Relaxed structures: In0.25Ga0.75Sb/Al0.125Ga0.875Sb on In0.9375Ga0.0625As(001)

Each layer is strained to the substrate's lattice, and an alloy is one quasirandom cell.

Bulk In0.25Ga0.75Sb, strained in its (001) plane (12 Ga, 4 In and 16 Sb atoms), relaxed in r2SCAN+rVV10:
32
Lattice="8.5687 0 0 0 8.5687 0 0 0 12.7179" pbc="T T T"
Ga 4.338 4.302 0.769
Ga 8.508 4.311 0.76
Ga 4.356 8.546 0.775
In 8.514 8.546 0.773
Sb 2.134 4.287 2.204
Sb 2.239 8.567 2.294
Sb 6.424 4.302 2.411
Sb 6.347 8.558 2.504
In 2.152 2.169 3.991
Ga 6.408 2.166 4.009
In 2.153 6.402 3.996
Ga 6.408 6.407 4.007
Sb 8.483 2.144 5.643
Sb 4.377 6.414 5.647
Sb 8.47 6.426 5.625
Sb 4.363 2.155 5.665
Ga 4.33 4.296 7.18
Ga 8.518 4.296 7.179
Ga 4.332 8.557 7.182
Ga 8.519 8.557 7.18
Sb 2.152 4.361 8.643
Sb 2.143 8.484 8.665
Sb 6.425 0.003 8.792
Sb 6.41 4.284 8.768
In 2.166 2.151 10.316
Ga 6.405 2.159 10.314
Ga 2.168 6.407 10.299
Ga 6.411 6.412 10.307
Sb 8.561 6.345 11.808
Sb 8.467 2.229 11.9
Sb 4.306 6.425 11.896
Sb 4.389 2.138 11.985

Bulk Al0.125Ga0.875Sb, strained in its (001) plane (2 Al, 14 Ga and 16 Sb atoms), relaxed in r2SCAN+rVV10:
32
Lattice="8.5687 0 0 0 8.5687 0 0 0 12.3356" pbc="T T T"
Ga 0.003 4.287 0.763
Ga 4.282 4.288 0.767
Al 0.002 8.565 0.768
Ga 4.281 8.566 0.769
Sb 2.15 0 2.324
Sb 2.142 4.284 2.313
Sb 6.427 4.292 2.303
Sb 6.418 8.559 2.313
Ga 2.146 2.146 3.862
Al 6.424 2.143 3.858
Ga 2.146 6.424 3.86
Ga 6.423 6.422 3.857
Sb 0.008 2.142 5.406
Sb 4.277 2.145 5.411
Sb 0 6.426 5.397
Sb 4.285 6.424 5.401
Ga 0.003 4.287 6.943
Ga 4.281 4.287 6.943
Ga 0.003 8.566 6.943
Ga 4.281 8.567 6.944
Sb 6.426 0 8.481
Sb 2.145 4.287 8.48
Sb 6.424 4.285 8.477
Sb 2.142 8.567 8.485
Ga 2.145 2.146 10.019
Ga 6.423 2.146 10.018
Ga 2.145 6.423 10.018
Ga 6.424 6.423 10.018
Sb 4.284 2.143 11.565
Sb 0 2.15 11.555
Sb 0.003 6.419 11.55
Sb 4.282 6.427 11.561

A superlattice of the two layers (4 Al, 37 Ga, 7 In and 48 Sb atoms), relaxed in r2SCAN:
96
Lattice="8.5687 0 0 0 8.5687 0 0 0 37.5803" pbc="T T T"
Ga 4.339 0 0.801
In 8.523 0.002 0.794
Ga 4.327 4.283 0.806
Ga 8.521 4.286 0.782
Sb 2.132 4.291 2.241
Sb 2.236 8.565 2.328
Sb 6.429 4.273 2.422
Sb 6.345 0.011 2.509
In 2.148 2.169 4.015
Ga 6.407 2.163 4.04
In 2.147 6.402 4.025
Ga 6.406 6.405 3.993
Sb 8.455 6.425 5.631
Sb 8.482 2.142 5.663
Sb 4.359 2.155 5.682
Sb 4.385 6.413 5.65
Ga 4.331 4.298 7.188
Ga 8.515 4.298 7.187
Ga 4.333 8.554 7.187
Ga 8.515 8.553 7.187
Sb 2.151 4.361 8.645
Sb 2.141 8.482 8.662
Sb 6.423 0.002 8.793
Sb 6.41 4.284 8.773
In 2.161 2.147 10.315
Ga 6.404 2.157 10.31
Ga 2.165 6.409 10.292
Ga 6.41 6.414 10.303
Sb 8.559 6.352 11.799
Sb 8.462 2.226 11.898
Sb 4.304 6.426 11.881
Sb 4.389 2.133 11.976
Ga 4.339 4.304 13.461
Ga 8.501 4.318 13.46
Ga 4.36 8.54 13.479
In 8.51 8.544 13.49
Sb 2.135 4.288 14.885
Sb 2.245 0.001 14.994
Sb 6.416 4.311 15.109
Sb 6.341 8.548 15.218
In 2.157 2.18 16.676
Ga 6.396 2.174 16.692
In 2.158 6.393 16.675
Ga 6.396 6.398 16.734
Sb 8.478 2.155 18.303
Sb 8.49 6.416 18.314
Sb 4.362 2.17 18.355
Sb 4.35 6.402 18.368
Al 8.539 0.002 19.847
Ga 4.314 0.002 19.864
Ga 4.313 4.284 19.911
Ga 8.538 4.285 19.857
Sb 2.146 0.006 21.376
Sb 2.13 4.282 21.387
Sb 6.439 4.291 21.448
Sb 6.425 8.563 21.436
Ga 2.141 2.141 22.936
Ga 2.142 6.43 22.926
Al 6.428 2.139 22.978
Ga 6.428 6.429 22.973
Sb 0.019 2.14 24.501
Sb 4.266 2.144 24.499
Sb 0.012 6.43 24.488
Sb 4.274 6.426 24.487
Ga 0.009 4.288 26.029
Ga 4.278 4.288 26.029
Ga 0.008 8.566 26.03
Ga 4.277 8.567 26.03
Sb 6.431 0 27.557
Sb 2.145 4.287 27.568
Sb 6.427 4.286 27.559
Sb 2.14 8.566 27.566
Ga 2.142 2.142 29.095
Ga 6.431 2.142 29.097
Ga 2.143 6.428 29.095
Ga 6.431 6.428 29.098
Sb 0.007 2.147 30.638
Sb 4.282 2.129 30.626
Sb 0.009 6.421 30.635
Sb 4.281 6.44 30.623
Ga 4.277 4.287 32.126
Ga 0.013 4.287 32.179
Al 0.014 8.565 32.189
Ga 4.276 8.566 32.184
Sb 2.173 4.285 33.705
Sb 6.403 4.287 33.66
Sb 6.419 8.558 33.712
Sb 2.157 8.567 33.759
Al 6.405 2.159 35.224
Ga 6.402 6.4 35.219
Ga 2.176 2.165 35.277
Ga 2.174 6.404 35.281
Sb 8.556 2.23 36.738
Sb 8.543 6.344 36.735
Sb 4.31 2.146 36.84
Sb 4.321 6.421 36.835
